Relaxed structures: R-3m RbHoS2(10-14) on I-42d CuInSe2(110)

4 cells of RbHoS2(10-14) on 3 of CuInSe2(110), with [1-210] along [1-10]; the film is strained by +1.7% and −2.3% in the plane and +0.5% along its normal. The learned potential PET-MAD placed the film on the substrate, for up to three pairs of terminations. DFT then relaxed up to 6 Å on each side of the interface, with the rest of the substrate held and the rest of the film rigid, and the same atoms of each slab alone.

The interface (33 Cu, 28 Ho, 33 In, 28 Rb, 56 S and 66 Se atoms), relaxed in r2SCAN+rVV10:
244
Lattice="4.7131 6.689 0 -16.5965 6.689 0 0 0 56" pbc="T T F"
Se -14.044 7.616 7.114
Se -6.941 7.616 7.114
Se 0.162 7.616 7.114
Se -9.491 4.078 7.281
Se -2.388 4.078 7.281
Se -11.881 10.767 7.281
Cu -4.436 3.074 8.002
In -16.115 6.515 7.985
In -9.012 6.515 7.985
In -1.908 6.515 7.985
Cu -13.929 9.763 8.002
Cu -6.826 9.763 8.002
Cu -13.288 6.815 9.223
Cu -6.184 6.815 9.223
Cu 0.919 6.815 9.223
Se -5.91 4.343 9.326
Se 1.193 4.343 9.326
Se -8.3 11.032 9.326
In -1.187 3.265 9.428
In -10.681 9.954 9.428
In -3.577 9.954 9.428
Se -1.371 0.689 9.558
Se -10.864 7.378 9.558
Se -3.761 7.378 9.558
Se -14.312 7.451 11.327
Se -7.209 7.451 11.327
Se -0.105 7.451 11.327
Cu -9.502 6.684 11.434
Cu -2.399 6.684 11.434
Cu 4.705 6.684 11.434
In -4.744 3.377 11.45
In 2.359 3.377 11.45
In -7.134 10.066 11.45
Se -9.405 4.273 11.584
Se -2.302 4.273 11.584
Se -11.795 10.962 11.584
Se -1.115 0.937 13.375
Se -10.609 7.626 13.375
Se -3.506 7.626 13.375
Cu -8.298 3.344 13.498
Cu -1.195 3.345 13.498
In -13.045 6.689 13.498
In -5.942 6.689 13.498
In 1.161 6.689 13.498
Cu -10.688 10.034 13.498
Se -6.005 4.08 13.622
Se 1.099 4.08 13.622
Se -8.395 10.769 13.622
Se -9.556 4.08 15.421
Se -2.453 4.08 15.421
Se -11.946 10.769 15.421
In 0 0 15.544
Cu -4.747 3.345 15.544
Cu 2.357 3.344 15.544
In -9.493 6.689 15.544
In -2.39 6.689 15.544
Cu -7.137 10.034 15.544
Se -14.16 7.626 15.668
Se -7.057 7.626 15.668
Se 0.046 7.626 15.668
Se -5.862 4.282 17.466
Se 1.241 4.282 17.466
Se -8.252 10.971 17.466
In -8.298 3.344 17.59
In -1.195 3.345 17.59
Cu -13.045 6.689 17.59
Cu -5.942 6.689 17.59
Cu 1.161 6.689 17.59
In -10.688 10.034 17.59
Se -1.258 0.735 17.713
Se -10.751 7.424 17.713
Se -3.648 7.424 17.713
Se -14.303 7.424 19.512
Se -7.2 7.424 19.512
Se -0.096 7.424 19.512
Cu 0 0 19.636
In -4.747 3.345 19.636
In 2.357 3.344 19.636
Cu -9.493 6.689 19.636
Cu -2.39 6.689 19.636
In -7.137 10.034 19.636
Se -9.414 4.282 19.759
Se -2.311 4.282 19.759
Se -11.804 10.971 19.759
Se -1.115 0.937 21.558
Se -10.609 7.626 21.558
Se -3.506 7.626 21.558
Cu -8.298 3.344 21.681
Cu -1.195 3.345 21.681
In -13.045 6.689 21.681
In -5.942 6.689 21.681
In 1.161 6.689 21.681
Cu -10.688 10.034 21.681
Se -6.005 4.08 21.805
Se 1.099 4.08 21.805
Se -8.395 10.769 21.805
Se -2.565 4.137 23.522
Se -11.946 10.735 23.534
Cu -14.194 9.981 23.642
Se -9.521 4.075 23.652
Cu -7.117 9.993 23.744
In -11.838 13.314 23.657
In -9.503 6.713 23.779
In -2.455 6.726 23.766
Se -14.158 7.617 23.8
Se -0.05 7.718 23.778
Cu -4.869 3.46 23.895
Se -7.02 7.57 23.921
In -1.047 3.298 25.434
Se 1.319 4.261 25.522
Cu 1.071 6.615 25.526
Se -8.339 11.031 25.572
Se -1.379 0.757 25.661
Cu -13.042 6.746 25.735
In -10.74 10.006 25.722
In -8.268 3.403 25.853
Se -5.764 4.226 26.035
Cu -6.059 6.663 25.986
Se -10.772 7.43 25.958
Se -3.711 7.449 26.012
Cu -1.932 6.48 27.142
Cu -16.346 6.71 27.137
Se -14.255 7.49 27.626
Se -1.954 4.165 27.72
Se 0.249 7.025 27.721
Se -11.961 11.136 27.681
In -4.167 2.84 27.781
In 2.263 3.339 27.811
In -7.337 10.085 27.759
Se -9.619 4.41 27.871
Se -7.368 7.505 27.853
Cu -9.727 6.894 28.168
Rb -4.724 5.975 29.717
Rb -2.478 9.065 29.99
S -8.278 10.805 29.998
S -10.686 7.48 30.164
S 1.497 3.915 30.307
S -3.948 2.775 30.378
Ho -1.239 3.374 30.619
Ho 1.066 6.67 30.59
Ho -8.062 8.06 30.63
Ho -10.356 4.832 30.691
S -1.495 5.994 30.689
Rb -14.106 7.247 30.7
Rb -11.617 10.674 30.727
S -0.942 0.609 30.792
S -7.737 5.408 30.978
S -5.463 8.82 30.977
S -1.116 3.284 33.314
S -10.635 4.954 33.349
S 1.196 6.581 33.309
S -8.28 8.293 33.332
Ho -0.877 0.568 33.51
Rb -4.474 3.123 33.532
Rb -11.486 8.05 33.527
Ho -7.912 5.545 33.63
Ho -5.576 8.882 33.614
Rb -9.132 11.4 33.594
Ho 1.508 3.903 33.665
Rb -2.1 6.437 33.672
S -14.771 7.883 33.828
S -12.431 11.201 33.828
S -5.292 6.193 33.891
S -2.936 9.534 33.882
S -0.943 0.61 36.33
S 1.413 3.954 36.33
S -8.063 5.627 36.33
S -5.706 8.971 36.33
Rb -1.798 3.741 36.583
Rb -11.275 5.413 36.583
Ho -5.362 6.249 36.58
Rb 0.558 7.086 36.583
Ho -14.839 7.921 36.58
Rb -8.918 8.758 36.583
Ho -3.006 9.593 36.58
Ho -12.482 11.265 36.58
S -5.013 3.528 36.834
S -2.657 6.872 36.834
S -12.133 8.544 36.834
S -9.777 11.889 36.834
S -5.434 6.277 39.317
S -14.911 7.949 39.317
S -3.077 9.621 39.317
S -12.554 11.294 39.317
Rb -1.526 1.047 39.57
Ho -5.09 3.554 39.568
Rb 0.831 4.391 39.57
Rb -8.646 6.063 39.57
Ho -2.733 6.899 39.568
Ho -12.21 8.571 39.568
Rb -6.289 9.408 39.57
Ho -9.853 11.916 39.568
S -2.384 4.178 39.822
S -11.861 5.85 39.822
S -0.027 7.522 39.822
S -9.504 9.194 39.822
S -5.162 3.582 42.305
S -2.805 6.927 42.305
S -12.281 8.599 42.305
S -9.925 11.944 42.305
Rb 1.103 1.697 42.558
Ho -2.461 4.204 42.555
Rb 3.46 5.041 42.558
Ho -11.937 5.877 42.555
Rb -6.017 6.713 42.558
Ho -0.104 7.549 42.555
Ho -9.581 9.221 42.555
Rb -3.66 10.058 42.558
S -2.112 1.483 42.809
S 0.245 4.828 42.809
S -9.232 6.5 42.809
S -6.875 9.844 42.809
S -2.512 4.254 45.337
S -11.989 5.926 45.337
S -0.155 7.598 45.337
S -9.632 9.27 45.337
Ho -2.214 1.541 45.574
Rb -5.716 4.009 45.583
Ho 0.143 4.885 45.574
Ho -9.334 6.558 45.574
Rb -3.359 7.354 45.583
Rb -12.836 9.026 45.583
Ho -6.977 9.902 45.574
Rb -10.479 12.37 45.583
S 0.503 2.131 45.703
S -8.974 3.803 45.703
S 2.859 5.475 45.703
S -6.617 7.148 45.703
S -2.161 1.505 48.332
Ho 0.561 2.089 48.339
Ho -8.916 3.761 48.339
S 0.196 4.849 48.332
Ho 2.917 5.433 48.339
S -9.281 6.522 48.332
Ho -6.559 7.106 48.339
S -6.924 9.866 48.332
S -6.355 4.461 48.789
Rb -3.054 4.638 48.849
Rb -12.531 6.31 48.849
S -3.999 7.805 48.789
Rb -0.698 7.983 48.849
S -13.475 9.477 48.789
Rb -10.175 9.655 48.849
S -11.119 12.822 48.789

The strained slab of R-3m RbHoS2(10-14) alone (28 Ho, 28 Rb and 56 S atoms), relaxed in r2SCAN+rVV10:
112
Lattice="4.7131 6.689 0 -16.5965 6.689 0 0 0 32" pbc="T T F"
Rb -14.216 7.471 6.746
Rb -2.383 9.142 6.742
Rb -11.86 10.816 6.739
S -3.779 2.618 6.822
Rb -4.74 5.798 6.759
S -1.421 5.963 6.821
S -10.899 7.636 6.821
S -8.542 10.98 6.819
S -0.876 0.573 7.278
Ho -1.226 3.322 7.277
S 1.481 3.917 7.278
Ho -10.703 4.994 7.277
S -7.997 5.59 7.278
Ho 1.132 6.666 7.277
Ho -8.346 8.338 7.277
S -5.64 8.935 7.278
S -1.173 3.284 9.88
S -10.65 4.956 9.88
S 1.185 6.628 9.88
S -8.293 8.301 9.88
Ho -0.824 0.536 10.018
Rb -4.444 3.086 10.015
Ho 1.532 3.881 10.018
Ho -7.945 5.553 10.018
Rb -2.085 6.435 10.012
Rb -11.563 8.105 10.015
Ho -5.589 8.898 10.018
Rb -9.207 11.45 10.012
S -5.302 6.195 10.25
S -14.778 7.867 10.251
S -2.946 9.54 10.25
S -12.422 11.211 10.251
S -0.931 0.599 12.763
S 1.425 3.944 12.763
S -8.051 5.616 12.763
S -5.695 8.961 12.763
Rb -1.787 3.73 13.016
Rb -11.263 5.403 13.016
Ho -5.351 6.238 13.014
Rb 0.57 7.075 13.016
Ho -14.827 7.91 13.014
Rb -8.907 8.747 13.016
Ho -2.994 9.583 13.014
Ho -12.471 11.255 13.014
S -5.001 3.517 13.268
S -2.645 6.861 13.268
S -12.121 8.534 13.268
S -9.765 11.878 13.268
S -5.422 6.266 15.751
S -14.899 7.938 15.751
S -3.066 9.611 15.751
S -12.542 11.283 15.751
Rb -1.514 1.036 16.004
Ho -5.078 3.544 16.001
Rb 0.842 4.38 16.004
Rb -8.634 6.053 16.004
Ho -2.721 6.888 16.001
Ho -12.198 8.56 16.001
Rb -6.278 9.397 16.004
Ho -9.841 11.905 16.001
S -2.372 4.167 16.255
S -11.849 5.839 16.255
S -0.016 7.512 16.255
S -9.492 9.184 16.255
S -5.15 3.572 18.738
S -2.793 6.916 18.738
S -12.27 8.588 18.738
S -9.913 11.933 18.738
Rb 1.115 1.686 18.991
Ho -2.449 4.194 18.989
Rb 3.471 5.03 18.991
Ho -11.925 5.866 18.989
Rb -6.005 6.703 18.991
Ho -0.092 7.538 18.989
Ho -9.569 9.21 18.989
Rb -3.649 10.047 18.991
S -2.1 1.472 19.243
S 0.257 4.817 19.243
S -9.22 6.489 19.243
S -6.863 9.834 19.243
S -2.5 4.243 21.771
S -11.977 5.915 21.771
S -0.144 7.587 21.771
S -9.62 9.26 21.771
Ho -2.202 1.53 22.008
Rb -5.704 3.998 22.016
Ho 0.155 4.875 22.008
Ho -9.322 6.547 22.008
Rb -3.348 7.343 22.016
Rb -12.824 9.015 22.016
Ho -6.965 9.891 22.008
Rb -10.468 12.36 22.016
S 0.514 2.12 22.137
S -8.962 3.792 22.137
S 2.871 5.465 22.137
S -6.606 7.137 22.137
S -2.149 1.494 24.766
Ho 0.573 2.078 24.772
Ho -8.904 3.75 24.772
S 0.208 4.839 24.766
Ho 2.929 5.423 24.772
S -9.269 6.511 24.766
Ho -6.547 7.095 24.772
S -6.912 9.856 24.766
S -6.343 4.45 25.222
S -3.987 7.794 25.222
S -13.463 9.467 25.222
S -11.107 12.811 25.222
Rb -3.043 4.627 25.283
Rb -12.519 6.3 25.283
Rb -0.686 7.972 25.283
Rb -10.163 9.644 25.283
